Relaxed point defects in KTeVO6 (P3)

Each is one defect in a periodic cell, named by the atoms that it adds and removes. Nearby atoms may have rearranged, and its site needn't be the most stable one. Unless it was free, the lattice is the bulk crystal's, which may come from another functional.

One O vacancy (K8O47Te8V8), relaxed in r2SCAN+U:
71
Lattice="5.1111 8.8526 0 5.1111 -8.8526 0 0 17.7052 -11.8802" pbc="T T T"
O 4.211 15.48 -11.243
O 4.693 12.956 -10.949
O 1.474 14.684 -10.906
O 6.793 14.738 -10.947
O 9.362 15.76 -10.779
O 7.245 17.544 -10.825
O 6.716 20.057 -10.753
O 4.557 21.855 -10.672
O 4.206 10.273 -10.624
O 6.807 11.101 -10.499
O 4.058 19.122 -10.365
V 5.178 14.548 -10.105
Te 2.578 16.002 -10.048
Te 7.741 16 -9.812
V 5.199 5.677 -9.592
V 2.633 10.079 -9.571
Te 5.173 11.611 -9.638
Te 5.22 20.431 -9.625
V 7.78 10.383 -8.974
O 3.672 14.952 -8.921
O 6.086 15.792 -8.9
O 6.191 6.814 -8.684
O 5.647 13.221 -8.747
O 8.719 14.759 -8.674
O 3.129 8.62 -8.604
O 3.525 11.404 -8.629
O 0.763 13.096 -8.62
O 6.227 19.201 -8.521
O 8.048 8.881 -8.355
O 6.116 10.606 -8.246
O 8.847 11.538 -8.232
K 2.759 13.326 -6.776
K 5.153 17.299 -6.786
K 5.172 8.515 -6.735
K 7.532 13.294 -6.674
O 4.127 1.524 -4.885
O 6.729 2.554 -4.908
O 2.021 8.7 -4.914
O 7.136 8.697 -4.864
O 4.147 10.401 -4.908
O 4.543 4.288 -4.794
O 1.494 5.983 -4.753
O 6.616 5.971 -4.786
O 4.118 6.881 -4.814
O 9.244 6.874 -4.772
O 6.742 11.381 -4.832
O 4.612 13.143 -4.761
V 2.589 10.167 -3.986
V 2.601 1.287 -3.868
Te 5.136 2.775 -3.79
Te 2.553 7.207 -3.757
Te 7.665 7.193 -3.75
Te 5.148 11.62 -3.744
V 5.096 5.724 -3.633
V 5.104 -3.132 -3.536
O 6.194 1.553 -2.783
O 3.098 8.73 -2.761
O 3.118 -0.154 -2.704
O 3.583 2.443 -2.709
O 8.667 2.451 -2.741
O 5.676 4.273 -2.663
O 6.074 6.962 -2.655
O 6.18 10.38 -2.713
O 6.078 -1.883 -2.627
O 0.573 4.264 -2.597
O 3.572 5.989 -2.626
O 8.661 5.95 -2.613
K 5.222 0.034 -0.778
K 7.679 4.076 -0.79
K 4.914 8.732 -0.85
K 2.627 3.98 -0.704
